Relaxed structures from a DFT study of a Si vacancy near the interface of Si4O5N2 on Si(001)

They can include metastable forms and reference structures, such as a clean host or a free molecule. Learned potentials proposed many of the starting structures, and made any amorphous part.

A periodic cell (H12N44O108Si307, charge -1, net moment 1 μB), relaxed in HSE06:
471
Lattice="11.5491 11.5491 0 -11.5491 11.5491 0 -0.5436 -0.5228 28.8671" pbc="T T T"
O -0.656 7.357 0.162
O 0.535 11.226 0.182
O -8.356 11.293 0.233
O -0.645 18.776 0.182
O -11.219 11.333 0.337
O 3.371 11.287 0.365
Si -1.094 11.391 0.406
Si 10.246 11.408 0.543
Si -2.224 15.357 0.512
Si -2.268 3.847 0.593
O 5.204 5.984 0.643
Si -6.715 11.337 0.579
Si 2.178 3.538 0.667
Si 4.606 7.483 0.709
Si -6.921 7.599 0.716
Si 5.004 11.228 0.662
Si 2.182 15.122 0.682
O 5.189 17.632 0.657
Si 5.17 14.862 0.839
Si -6.401 14.684 0.858
Si -2.096 7.506 1.014
Si -2.091 18.946 1.021
Si 2.3 7.551 1.07
Si -9.75 11.346 1.111
Si 1.901 11.305 1.113
Si 2.316 19.147 1.076
Si -1.729 13.311 1.626
Si 9.543 13.343 1.845
O 5.578 8.041 1.885
O -5.91 8.177 1.857
Si -2 9.678 1.948
Si -6.088 16.65 2.042
Si -2.007 21.083 1.989
Si 1.802 5.494 2.063
Si 5.493 13.023 2.137
Si 5.487 16.81 2.076
Si 1.816 17.079 2.066
Si -2.174 5.556 2.228
Si -6.032 9.793 2.24
Si -5.929 12.888 2.156
Si 1.847 13.347 2.225
Si -9.722 13.362 2.242
Si -2.163 16.98 2.228
Si 5.562 9.628 2.331
Si 1.831 9.406 2.41
Si 1.817 20.99 2.408
Si 7.577 13.276 3.286
Si -0.203 1.855 3.421
Si -0.153 5.563 3.439
Si -4.147 5.701 3.444
Si 7.629 9.547 3.44
Si -3.96 10.044 3.355
Si -0.184 13.386 3.417
Si -0.143 17.089 3.44
Si 3.669 5.517 3.527
Si -0.222 9.474 3.514
Si -7.802 13.248 3.546
Si -4.137 16.802 3.461
Si 3.663 17.118 3.54
Si -0.214 20.993 3.533
Si 3.704 13.26 3.632
Si -7.843 9.606 3.742
Si 3.702 9.545 3.766
Si -4.039 7.806 4.675
Si 7.502 15.244 4.74
Si -4.042 18.961 4.71
Si -0.201 7.513 4.81
Si 7.581 11.444 4.82
Si 11.351 11.446 4.792
Si -0.211 11.452 4.804
Si -4.036 12.033 4.803
Si -0.193 19.031 4.822
Si -0.173 3.701 4.866
Si 3.708 7.482 4.881
Si -4.033 14.771 4.913
Si -7.829 15.174 4.906
Si -0.178 15.231 4.871
Si 3.704 15.226 4.923
Si 3.713 19.095 4.871
Si -7.917 11.491 5.048
Si 3.64 11.44 5.06
Si -2.155 7.581 6.124
Si -2.141 19.04 6.146
Si -2.135 3.714 6.168
Si 1.76 3.671 6.225
Si 1.735 7.531 6.179
Si 5.65 7.511 6.189
Si -5.886 7.607 6.168
Si 5.66 11.418 6.225
Si 9.468 11.439 6.199
Si -5.899 11.512 6.217
Si -2.14 11.527 6.168
Si -2.112 15.203 6.234
Si 1.747 15.224 6.238
Si 5.651 15.234 6.218
Si 1.746 19.088 6.182
Si -9.887 11.443 6.25
Si 1.659 11.436 6.256
Si -5.92 15.18 6.276
Si -5.892 5.658 7.532
Si -2.137 5.66 7.524
Si -5.921 9.535 7.525
Si -2.128 9.534 7.479
Si 1.71 9.474 7.529
Si 5.627 9.461 7.539
Si 9.438 9.463 7.501
Si 1.709 21.031 7.528
Si 1.712 1.781 7.618
Si 1.745 5.621 7.566
Si 1.731 13.327 7.621
Si 5.635 13.319 7.589
Si 9.446 13.347 7.571
Si -5.905 17.155 7.574
Si -2.12 17.16 7.565
Si 1.752 17.179 7.571
Si -5.967 13.317 7.676
Si -2.049 13.331 7.65
Si -4.015 5.644 8.938
Si -0.199 5.643 8.908
Si 3.688 5.629 8.921
Si -7.893 9.519 8.852
Si -4.014 9.512 8.901
Si -0.204 9.51 8.878
Si 3.654 9.491 8.858
Si 7.539 9.484 8.907
Si 3.691 13.305 8.917
Si 7.536 13.311 8.945
Si -0.18 17.179 8.934
Si 3.708 17.196 8.901
Si -0.194 21.033 8.893
Si -0.195 1.785 8.958
Si -7.91 13.302 8.967
Si -4.012 13.31 8.967
Si -0.148 13.323 9.008
Si -4.014 17.171 8.961
Si -7.883 7.614 10.235
Si -0.182 7.605 10.247
Si 3.657 7.598 10.249
Si 3.694 15.237 10.249
Si -0.181 -0.161 10.305
Si -4.027 3.693 10.266
Si -0.182 3.709 10.284
Si 3.669 3.686 10.279
Si -4.02 7.598 10.266
Si 7.532 7.581 10.281
Si -7.903 11.375 10.302
Si -4.024 11.393 10.334
Si -0.159 11.378 10.331
Si 3.668 11.379 10.275
Si 7.525 11.388 10.315
Si -4.025 15.231 10.293
Si -0.157 15.254 10.312
Si -0.17 19.141 10.269
Si -2.114 3.654 11.608
Si 1.756 3.671 11.64
Si -2.088 7.618 11.613
Si 1.738 7.572 11.639
Si -5.966 7.671 11.597
Si 5.58 7.664 11.603
Si -5.955 15.238 11.632
Si -2.103 15.2 11.622
Si 1.789 15.22 11.639
Si 5.602 15.242 11.619
Si 1.755 19.12 11.643
Si -2.083 19.16 11.624
Si -9.799 11.375 11.692
Si -5.987 11.392 11.667
Si -2.087 11.396 11.688
Si 1.779 11.374 11.691
Si 5.569 11.391 11.657
Si 9.455 11.396 11.678
Si -2.068 5.626 12.827
Si -6.01 5.705 12.833
Si 5.537 5.7 12.841
Si -2.062 17.171 12.839
Si -2.106 1.768 13.045
Si 1.747 5.603 12.955
Si -5.987 13.312 13.018
Si 5.567 13.315 13.007
Si 1.767 17.151 12.957
Si 1.74 1.761 13.054
Si -9.751 9.463 13.082
Si -5.934 9.526 13.111
Si -2.099 9.495 13.073
Si 1.808 9.461 13.08
Si 5.617 9.526 13.107
Si 9.448 9.497 13.073
Si -2.099 13.315 13.055
Si 1.756 13.309 13.053
Si -4.033 5.783 14.024
Si -4.032 17.33 14.028
Si -0.218 5.451 14.24
Si -0.204 16.998 14.242
Si 3.692 5.68 14.295
Si 3.703 17.232 14.301
Si -0.188 1.714 14.433
Si -0.15 9.422 14.394
Si -4.066 13.28 14.376
Si -0.176 13.265 14.434
Si 7.482 13.282 14.371
Si -7.88 13.366 14.429
Si 3.679 13.367 14.429
Si -0.155 20.97 14.399
Si -7.838 9.461 14.524
Si 3.716 9.458 14.523
Si -3.993 9.627 14.511
Si 7.555 9.629 14.511
Si -4.22 3.87 15.271
Si -4.218 15.417 15.274
Si -0.125 7.368 15.527
Si -0.122 18.915 15.53
Si -4.016 7.545 15.578
Si 7.533 7.546 15.578
Si 3.604 3.816 15.731
Si 3.609 15.366 15.734
Si -0.271 3.623 15.82
Si -11.739 11.319 15.803
Si -0.185 11.319 15.8
Si -7.821 11.454 15.81
Si 3.733 11.454 15.807
Si -0.263 15.172 15.824
Si -7.806 7.474 15.868
Si 3.742 7.47 15.864
Si -3.932 11.539 16.051
Si 7.616 11.544 16.051
Si -2.487 3.865 16.739
Si -2.483 15.416 16.74
Si -2.064 7.079 16.769
Si -5.929 15.996 16.781
Si 5.621 15.998 16.783
Si -2.064 18.629 16.769
Si -5.76 6.798 16.941
Si 5.787 6.796 16.938
Si 1.693 6.875 16.913
Si 1.695 18.428 16.921
Si 1.698 4.373 17.049
Si -9.808 11.74 17.016
Si 1.746 11.744 17.01
H -9.828 13.239 17.011
H 1.726 13.244 17.004
Si 1.703 15.925 17.056
Si -5.978 11.513 17.306
Si 5.57 11.517 17.308
N -2.259 5.428 17.413
N -2.259 16.979 17.415
Si -1.873 11.509 17.466
Si 9.674 11.516 17.47
O -3.259 2.758 17.756
O -3.254 14.307 17.758
O 1.391 7.831 18.221
O -6.196 10.119 18.204
O 5.354 10.123 18.206
O 1.389 19.385 18.228
O -5.514 15.496 18.325
O 6.035 15.5 18.327
N -1.791 7.635 18.405
O -2.084 10.23 18.442
O 9.463 10.237 18.446
N -5.907 12.897 18.419
N 5.637 12.9 18.423
N -1.794 19.19 18.405
O -1.313 1.117 18.532
O 1.975 3.712 18.535
O -5.248 6.975 18.496
O 6.294 6.979 18.494
O -1.31 12.656 18.53
O 1.981 15.266 18.543
Si -4.653 14.146 18.59
Si 6.893 14.148 18.592
Si -1.853 6.013 18.947
Si -1.856 17.567 18.948
Si 1.843 11.504 19.346
Si -2.166 8.941 19.412
Si -9.708 11.502 19.353
Si -2.169 20.494 19.414
O -0.422 5.457 19.462
Si -7.124 9.949 19.549
Si 4.424 9.95 19.549
O -0.427 17.011 19.468
O -8.133 8.675 19.567
O 3.418 8.675 19.561
N -7.993 11.453 19.605
N 3.555 11.454 19.608
Si 1.812 8.374 19.675
Si 1.811 19.925 19.685
Si -7.013 12.876 19.784
Si 4.532 12.879 19.79
N 1.041 1.493 19.94
Si -4.406 7.068 19.881
N 1.044 13.042 19.936
Si -4.413 18.622 19.879
Si -0.683 1.321 20.033
Si 1.919 3.044 20.015
N -3.749 8.672 20.014
N 7.796 8.676 20.014
N -10.36 9.994 20.047
N 1.189 9.992 20.029
Si -0.68 12.864 20.03
Si 1.917 14.596 20.023
N -3.061 5.931 20.128
O -4.147 13.858 20.089
O 7.401 13.858 20.091
N -3.069 17.489 20.126
N -8.072 14.075 20.559
N 3.474 14.077 20.572
O 1.356 7.108 20.672
O -1.169 9.03 20.74
O 1.354 18.659 20.679
O -1.174 20.583 20.745
Si 0.444 5.709 20.815
O -6.138 9.714 20.805
O 5.406 9.715 20.807
O -3.996 11.247 20.825
O 7.55 11.247 20.83
Si 0.437 17.264 20.822
O -1.403 2.485 20.908
H -5.409 6.842 20.925
H 6.132 6.849 20.922
O -0.925 11.538 20.909
O 10.611 11.54 20.899
O -1.404 14.034 20.891
O 1.324 4.302 20.956
O 1.314 15.853 20.962
Si -4.538 9.743 21.074
Si 7.007 9.743 21.077
Si -0.088 10.187 21.168
Si -4.506 12.739 21.227
Si 7.04 12.739 21.229
Si -0.097 21.744 21.176
N -6.186 12.721 21.33
N 5.361 12.72 21.334
Si -2.532 5.65 21.735
Si -2.542 17.207 21.733
N -0.796 5.871 22.033
N -0.808 17.442 22.034
H -8.645 12.065 22.073
H 2.897 12.071 22.084
Si -7.676 13.163 22.063
Si 3.875 13.161 22.074
O -2.91 4.157 22.22
O -2.914 15.708 22.201
Si -2.299 2.668 22.272
Si -2.296 14.223 22.255
O -3.561 13.217 22.445
O 7.979 13.218 22.45
O -3.46 6.692 22.556
O -4.246 9.259 22.602
O 7.292 9.257 22.606
O -3.477 18.24 22.557
O 0.568 10.344 22.651
O -11.015 10.378 22.668
Si -4.331 7.809 23.321
Si 7.204 7.808 23.327
O -5.915 7.421 23.369
O 5.62 7.423 23.385
O -1.398 2.427 23.58
O -7.612 13.602 23.629
O 3.96 13.581 23.647
O -1.378 14.004 23.555
Si -0.591 6.157 23.726
H 1.202 16.241 23.735
Si -0.607 17.711 23.731
H 1.247 4.713 23.76
O -0.73 7.743 24.058
Si 1.021 10.876 24.145
O -0.761 19.282 24.126
Si -10.55 10.893 24.165
N 0.843 5.443 24.33
O -8.322 8.076 24.328
N 0.842 16.997 24.299
H -4.476 4.383 24.353
O 3.225 8.075 24.367
O -9.048 11.501 24.357
O 2.518 11.486 24.363
H -4.469 15.897 24.375
O -1.932 17.078 24.441
O -1.916 5.552 24.457
O 0.039 0.548 24.637
O 0.054 12.09 24.567
Si -6.842 7.509 24.695
Si 4.703 7.494 24.718
N -3.729 7.751 24.922
Si -7.969 12.6 24.905
Si 3.586 12.584 24.922
Si -1.042 13.21 24.919
N -3.736 19.293 24.925
Si -1.077 1.66 24.964
N 0.889 9.483 25.125
N 0.877 21.03 25.119
N -4.439 4.954 25.183
N -4.445 16.492 25.189
Si -3.173 6.097 25.328
Si -0.64 8.757 25.324
Si -3.179 17.635 25.321
O -6.941 6.026 25.379
O 4.604 6.009 25.394
O -1.767 9.909 25.36
O -6.633 11.829 25.391
O 4.901 11.797 25.439
Si -0.637 20.299 25.39
Si -9.354 8.489 25.531
O 9.787 9.899 25.496
Si 2.194 8.49 25.569
O -2.321 12.467 25.575
O 9.204 12.452 25.627
N -6.182 8.621 25.825
N 5.368 8.595 25.858
O -0.578 2.785 25.998
Si 1.329 5.539 25.987
Si -4.504 8.838 26.036
N 7.26 10.543 26.034
N -4.278 10.558 26.021
O -0.469 14.298 25.955
Si 1.339 17.087 25.95
Si 7.047 8.821 26.054
O -8.513 13.513 26.119
O 3.044 13.503 26.136
Si -5.814 5.149 26.182
O 1.788 7.067 26.227
Si -2.637 11.005 26.2
Si -5.817 16.675 26.195
O 1.797 18.613 26.191
Si 8.884 11.006 26.281
O 2.455 4.463 26.419
O 2.465 16.007 26.376
O -8.598 9.353 26.645
Si -5.633 11.475 26.642
O -0.678 7.924 26.701
O 2.958 9.345 26.694
Si 5.917 11.449 26.673
N -6.465 15.22 26.832
N 5.092 15.229 26.806
O -0.64 19.466 26.771
N -2.672 17.729 26.935
N -0.023 5.263 27.023
N -2.687 6.176 26.95
Si -8.159 14.831 27.038
Si 3.398 14.844 27.017
N -0.004 16.797 26.988
Si -7.106 9.106 27.182
Si 4.452 9.067 27.22
O 6.445 12.838 27.32
O -5.065 12.853 27.272
Si -0.409 15.158 27.319
Si -0.428 3.624 27.368
O -5.252 6.032 27.431
Si -1.102 6.536 27.434
O -5.244 17.576 27.429
Si -1.086 18.051 27.439
O -4.111 8.39 27.55
O 7.455 8.374 27.566
O -2.232 10.955 27.765
N 5.116 10.506 27.907
N -6.495 10.564 27.855
O 9.167 11.017 27.878
Si 6.055 14.297 27.945
Si -3.93 6.812 27.955
Si -5.512 14.266 27.971
Si -3.914 18.339 27.953
O -1.766 15.146 28.148
O 0.678 2.845 28.229
O -7.177 7.895 28.233
O -1.698 3.609 28.331
O 4.376 7.867 28.282
O 0.653 14.416 28.27
O -4.141 3.418 28.512
H 1.238 7.257 28.578
O -4.176 14.952 28.567
H 1.258 18.822 28.576
N -8.39 14.504 28.737
N 3.167 14.565 28.733

A periodic cell (H12N44O108Si307, charge -2), relaxed in HSE06:
471
Lattice="11.5491 11.5491 0 -11.5491 11.5491 0 -0.5436 -0.5228 28.8671" pbc="T T T"
O 0.578 11.327 0.113
O -0.684 7.372 0.177
O -8.405 11.342 0.168
O -0.64 18.769 0.188
O -11.234 11.336 0.359
O 3.383 11.3 0.372
Si -1.061 11.365 0.35
Si -6.77 11.351 0.518
Si -2.269 3.872 0.612
O 5.198 6.013 0.647
Si 10.231 11.409 0.562
Si -2.274 15.252 0.565
Si 2.189 3.56 0.666
Si 4.588 7.509 0.716
Si 5.012 11.246 0.673
Si 2.204 15.135 0.683
Si -6.771 7.691 0.79
Si -6.376 14.765 0.833
O 5.335 17.724 0.76
Si 5.205 14.895 0.861
Si -2.13 7.562 1.04
Si -2.086 18.924 1.032
Si 2.282 7.574 1.075
Si 1.902 11.34 1.096
Si -9.756 11.362 1.109
Si 2.437 19.173 1.124
Si -2.058 13.088 1.684
O -5.68 8.362 1.809
O 5.568 8.057 1.891
Si -2.048 9.78 1.903
Si 9.532 13.349 1.859
Si -1.991 21.067 2.002
Si 1.794 5.51 2.063
Si -6.005 12.934 2.087
Si 5.484 13.04 2.15
Si -6.082 16.698 2.058
Si 5.549 16.812 2.135
Si 1.848 17.096 2.066
Si -2.204 5.583 2.241
Si -5.885 9.962 2.205
Si -9.712 13.378 2.242
Si 1.798 13.368 2.224
Si -2.16 16.947 2.229
Si 5.564 9.643 2.343
Si 1.789 9.435 2.4
Si 1.888 21.017 2.426
Si -3.917 11.471 2.555
Si 7.571 13.241 3.308
Si -0.198 1.862 3.425
Si -0.169 5.575 3.432
Si -0.29 13.349 3.353
Si -0.13 17.084 3.43
Si 3.66 5.537 3.529
Si -0.282 9.486 3.484
Si 7.637 9.534 3.451
Si -4.129 16.835 3.478
Si -0.17 20.991 3.529
Si -4.124 5.647 3.551
Si -7.807 13.267 3.578
Si 3.669 13.278 3.628
Si 3.685 17.12 3.55
Si -7.726 9.633 3.72
Si 3.678 9.562 3.749
Si -4.05 7.784 4.623
Si -4.039 18.969 4.721
Si -0.244 7.525 4.804
Si 7.585 11.42 4.833
Si 11.364 11.445 4.789
Si -0.216 11.451 4.783
Si -4.019 12.279 4.789
Si -0.196 15.2 4.834
Si 7.509 15.181 4.763
Si -0.175 19.027 4.817
Si -0.18 3.712 4.865
Si 3.692 7.503 4.879
Si -7.826 15.202 4.922
Si 3.709 15.229 4.935
Si 3.772 19.109 4.871
Si -4.042 14.847 4.961
Si -7.889 11.489 5.053
Si 3.631 11.451 5.053
Si -2.217 7.529 6.106
Si -2.157 11.531 6.119
Si -2.126 19.048 6.145
Si -2.131 3.702 6.187
Si 1.753 3.68 6.226
Si -5.821 7.544 6.166
Si 1.707 7.539 6.163
Si 5.639 7.522 6.187
Si -9.87 11.439 6.244
Si 1.647 11.438 6.246
Si 5.652 11.416 6.223
Si 9.481 11.436 6.202
Si -5.854 11.531 6.179
Si -2.097 15.23 6.247
Si 1.732 15.214 6.219
Si 5.653 15.22 6.236
Si 1.777 19.094 6.159
Si -5.932 15.212 6.311
Si -2.151 9.517 7.431
Si -2.121 5.653 7.54
Si -5.894 9.519 7.476
Si 1.699 9.476 7.52
Si 5.619 9.465 7.541
Si 9.447 9.463 7.504
Si 1.722 21.027 7.522
Si 1.72 1.781 7.611
Si -5.909 5.642 7.557
Si 1.737 5.633 7.564
Si -2.052 13.325 7.627
Si 1.727 13.325 7.615
Si 5.631 13.308 7.598
Si 9.458 13.338 7.58
Si -5.918 17.181 7.592
Si -2.106 17.176 7.575
Si 1.756 17.177 7.552
Si -5.96 13.316 7.67
Si -7.865 9.518 8.823
Si -0.229 9.511 8.85
Si -4.014 5.632 8.938
Si -0.196 5.63 8.922
Si 3.676 5.64 8.928
Si -4.013 9.512 8.883
Si 3.643 9.49 8.856
Si 7.54 9.486 8.903
Si 3.683 13.298 8.919
Si 7.539 13.306 8.947
Si -0.166 17.188 8.932
Si 3.697 17.172 8.911
Si -0.181 21.031 8.891
Si -0.183 1.778 8.962
Si -7.902 13.298 8.963
Si -4.006 13.312 8.96
Si -0.154 13.319 8.997
Si -4.011 17.181 8.96
Si -7.879 7.612 10.218
Si -0.188 7.609 10.236
Si -4.025 3.688 10.269
Si -0.169 3.699 10.294
Si 3.67 3.685 10.275
Si -4.02 7.596 10.253
Si 3.649 7.604 10.255
Si 7.534 7.586 10.282
Si -11.72 11.382 10.307
Si -7.897 11.366 10.291
Si -4.021 11.389 10.322
Si -0.165 11.371 10.317
Si 3.662 11.374 10.276
Si 7.527 11.385 10.317
Si -4.022 15.234 10.286
Si 3.683 15.224 10.26
Si -0.156 15.253 10.302
Si -0.161 19.143 10.272
Si -2.11 3.648 11.609
Si 1.764 3.664 11.646
Si -2.091 7.618 11.605
Si 1.728 7.576 11.637
Si -5.965 7.668 11.587
Si 5.579 7.666 11.602
Si -5.953 15.238 11.626
Si -2.1 15.202 11.616
Si 1.781 15.209 11.644
Si 5.601 15.237 11.62
Si 1.765 19.123 11.639
Si -2.079 19.163 11.623
Si -9.789 11.37 11.69
Si -5.983 11.39 11.659
Si -2.089 11.395 11.681
Si 1.77 11.37 11.687
Si 5.567 11.388 11.656
Si 9.46 11.393 11.677
Si -2.066 5.625 12.821
Si -6.009 5.703 12.828
Si 5.538 5.701 12.837
Si -2.059 17.172 12.836
Si -2.103 1.764 13.046
Si 1.746 5.604 12.952
Si -5.985 13.31 13.012
Si -2.099 13.314 13.049
Si 5.566 13.311 13.008
Si 1.769 17.15 12.952
Si -9.746 9.46 13.083
Si -5.934 9.523 13.102
Si -2.1 9.495 13.067
Si 1.803 9.461 13.081
Si 5.616 9.527 13.108
Si 9.451 9.497 13.074
Si -9.802 13.303 13.056
Si 1.749 13.301 13.056
Si -4.031 5.78 14.019
Si -4.03 17.33 14.025
Si -0.219 5.451 14.238
Si -0.201 17 14.239
Si 3.692 5.682 14.292
Si 3.704 17.23 14.298
Si -0.184 1.711 14.433
Si -0.154 9.422 14.393
Si -4.065 13.28 14.37
Si -0.181 13.262 14.436
Si 7.483 13.279 14.372
Si -7.875 13.363 14.43
Si 3.677 13.364 14.428
Si -0.152 20.97 14.4
Si -7.833 9.46 14.522
Si 3.714 9.459 14.523
Si -3.993 9.624 14.505
Si 7.556 9.628 14.511
Si -4.22 3.869 15.269
Si -4.217 15.417 15.272
Si -0.125 7.368 15.526
Si -0.121 18.915 15.531
Si -4.015 7.543 15.573
Si 7.534 7.545 15.576
Si 3.605 3.816 15.729
Si 3.608 15.364 15.732
Si -0.271 3.622 15.817
Si -11.737 11.319 15.805
Si -0.187 11.316 15.802
Si -7.818 11.451 15.81
Si 3.733 11.452 15.809
Si -0.262 15.173 15.822
Si -7.805 7.472 15.866
Si 3.743 7.47 15.862
Si -3.932 11.537 16.046
Si 7.615 11.543 16.053
Si -2.488 3.865 16.738
Si -2.482 15.417 16.738
Si -2.064 7.079 16.768
Si -5.928 15.996 16.779
Si 5.62 15.997 16.78
Si -2.063 18.63 16.768
Si -5.758 6.796 16.938
Si 5.788 6.796 16.937
Si 1.694 6.876 16.913
Si 1.696 18.428 16.921
Si 1.697 4.374 17.045
Si -9.805 11.737 17.017
Si 1.745 11.742 17.012
H -9.823 13.236 17.017
H 1.724 13.241 17.008
Si 1.704 15.924 17.055
Si -5.976 11.51 17.303
Si 5.569 11.517 17.311
N -2.258 5.428 17.412
N -2.259 16.98 17.417
Si -1.875 11.508 17.465
Si 9.674 11.517 17.471
O -3.26 2.76 17.76
O -3.253 14.308 17.757
O 1.394 7.832 18.223
O -6.193 10.118 18.206
O 5.353 10.124 18.213
O 1.39 19.384 18.231
O -5.514 15.495 18.324
O 6.033 15.5 18.327
N -1.792 7.636 18.407
O -2.087 10.232 18.445
N -5.905 12.895 18.417
N 5.636 12.9 18.428
N -1.794 19.191 18.406
O -1.315 1.119 18.535
O 1.971 3.711 18.532
O -5.245 6.973 18.493
O 6.294 6.981 18.493
O 9.465 10.239 18.45
O -1.31 12.656 18.527
O 1.982 15.266 18.545
Si -4.652 14.145 18.587
Si 6.892 14.149 18.594
Si -1.852 6.012 18.946
Si -1.858 17.569 18.949
Si 1.842 11.503 19.348
Si -2.167 8.941 19.414
Si -9.707 11.5 19.354
Si -2.169 20.495 19.415
O -0.422 5.457 19.462
Si -7.124 9.948 19.549
O -0.429 17.014 19.472
O -8.133 8.675 19.568
O 3.417 8.676 19.569
Si 4.423 9.951 19.555
N -7.991 11.452 19.604
N 3.554 11.455 19.615
Si 1.811 8.374 19.679
Si 1.81 19.924 19.687
Si -7.011 12.875 19.78
Si 4.531 12.879 19.795
N 1.04 1.491 19.941
Si -4.405 7.065 19.88
N 1.043 13.043 19.936
Si -4.414 18.626 19.879
Si -0.684 1.319 20.035
Si 1.917 3.043 20.011
N -3.75 8.67 20.015
N 7.795 8.679 20.015
N 1.187 9.992 20.034
Si -0.681 12.867 20.026
Si 1.916 14.596 20.024
N -3.062 5.927 20.126
N -10.358 9.993 20.054
O -4.145 13.856 20.086
O 7.399 13.862 20.095
N -3.07 17.494 20.127
N -8.074 14.075 20.551
N 3.473 14.078 20.577
O 1.354 7.107 20.674
O -1.171 9.034 20.743
O 1.353 18.659 20.682
O -1.174 20.582 20.747
Si 0.442 5.707 20.817
O -6.14 9.713 20.806
O 5.407 9.716 20.813
O -3.999 11.246 20.83
O 7.549 11.25 20.829
Si 0.435 17.264 20.826
O -1.401 2.483 20.915
H -5.411 6.838 20.92
H 6.131 6.853 20.922
O -0.929 11.543 20.907
O 10.61 11.537 20.9
O -1.404 14.041 20.883
O 1.324 4.3 20.954
O 1.311 15.852 20.964
Si -4.539 9.741 21.076
Si 7.008 9.746 21.08
Si -0.091 10.192 21.172
Si -4.505 12.74 21.227
Si 7.039 12.742 21.231
Si -0.098 21.743 21.181
N -6.185 12.727 21.329
N 5.36 12.722 21.34
Si -2.533 5.647 21.735
Si -2.545 17.213 21.735
N -0.798 5.866 22.033
N -0.811 17.441 22.038
H -8.64 12.061 22.066
H 2.898 12.072 22.09
Si -7.681 13.168 22.055
Si 3.874 13.163 22.081
O -2.909 4.153 22.222
Si -2.293 14.231 22.249
O -2.92 15.712 22.195
Si -2.297 2.666 22.279
O -3.555 13.221 22.441
O -3.464 6.69 22.547
O 7.979 13.216 22.453
O -4.251 9.255 22.602
O 7.301 9.264 22.609
O -3.48 18.248 22.557
O -11.023 10.38 22.676
O 0.563 10.36 22.655
Si -4.337 7.802 23.319
Si 7.207 7.816 23.334
O -5.922 7.413 23.359
O 5.619 7.442 23.388
O -1.365 14.023 23.544
O -1.399 2.423 23.588
O -7.638 13.621 23.616
Si -0.593 6.154 23.727
O 3.957 13.585 23.654
Si -0.612 17.703 23.737
H 1.226 4.689 23.783
H 1.153 16.188 23.762
O -0.719 7.74 24.054
O -0.757 19.276 24.129
Si -10.556 10.892 24.176
Si 1.013 10.89 24.153
N 0.839 5.441 24.333
O -8.335 8.057 24.324
N 0.825 16.971 24.31
H -4.468 4.375 24.355
O 3.223 8.096 24.367
O -9.056 11.506 24.355
O 2.513 11.496 24.372
H -4.48 15.909 24.364
O -1.944 17.078 24.439
O -1.922 5.555 24.456
O 0.052 12.108 24.575
O 0.037 0.55 24.653
Si -6.849 7.498 24.685
Si 4.698 7.513 24.719
N -3.734 7.746 24.916
Si -7.979 12.612 24.892
Si 3.587 12.589 24.933
Si -1.062 13.217 24.912
N -3.736 19.296 24.933
Si -1.08 1.664 24.98
N 0.88 9.494 25.127
N 0.874 21.024 25.125
N -4.439 4.952 25.182
N -4.456 16.502 25.178
Si -3.176 6.096 25.336
Si -0.647 8.759 25.318
O -1.78 9.905 25.307
O -6.63 11.85 25.348
Si -3.184 17.634 25.328
O -6.943 6.017 25.369
O 4.595 6.025 25.385
O 4.904 11.798 25.439
Si -0.641 20.292 25.398
Si -9.365 8.467 25.53
O 9.788 9.896 25.507
O -2.361 12.461 25.504
Si 2.189 8.506 25.57
O 9.203 12.45 25.638
N -6.188 8.618 25.805
N 5.366 8.605 25.865
O -0.592 2.796 26.01
Si 1.319 5.552 25.991
Si -4.511 8.837 26.025
N 7.261 10.543 26.042
N -4.288 10.557 25.999
O -0.533 14.291 25.983
Si 1.32 17.062 25.965
Si 7.047 8.822 26.065
O -8.517 13.521 26.113
Si -5.813 5.149 26.18
O 1.78 7.081 26.22
Si -2.644 11.003 26.155
O 3.052 13.505 26.152
Si -5.826 16.691 26.184
O 1.764 18.596 26.183
Si 8.885 11.003 26.294
O 2.45 4.476 26.41
O 2.467 16.005 26.383
O -8.605 9.318 26.648
Si -5.642 11.482 26.607
O -0.695 7.936 26.7
O 2.955 9.36 26.693
Si 5.919 11.455 26.679
N -6.471 15.231 26.806
N 5.097 15.232 26.811
O -0.653 19.449 26.772
N -2.678 17.704 26.944
N -0.029 5.279 27.033
N -2.694 6.18 26.956
Si -8.163 14.844 27.026
Si 3.405 14.849 27.035
N -0.022 16.768 27.01
Si -7.103 9.098 27.169
Si 4.447 9.083 27.225
O -5.083 12.86 27.249
O 6.447 12.845 27.32
Si -0.423 3.636 27.381
O -5.256 6.044 27.417
Si -0.411 15.123 27.362
O -5.252 17.585 27.421
Si -1.091 18.035 27.449
Si -1.115 6.551 27.453
O -4.12 8.398 27.537
O 7.463 8.367 27.571
O -2.19 10.971 27.698
N -6.522 10.583 27.808
N 5.118 10.517 27.912
O 9.164 11.012 27.89
Si -5.499 14.286 27.935
Si -3.937 6.822 27.965
Si 6.07 14.307 27.951
Si -3.917 18.329 27.962
O 0.708 2.858 28.212
O -7.145 7.902 28.235
O 0.742 14.408 28.22
O 4.368 7.884 28.285
O -1.691 15.027 28.302
O -1.668 3.613 28.372
O -4.111 3.424 28.482
O -4.144 14.967 28.495
H 1.232 7.255 28.574
H 1.406 18.825 28.606
N -8.376 14.532 28.728
N 3.202 14.596 28.756
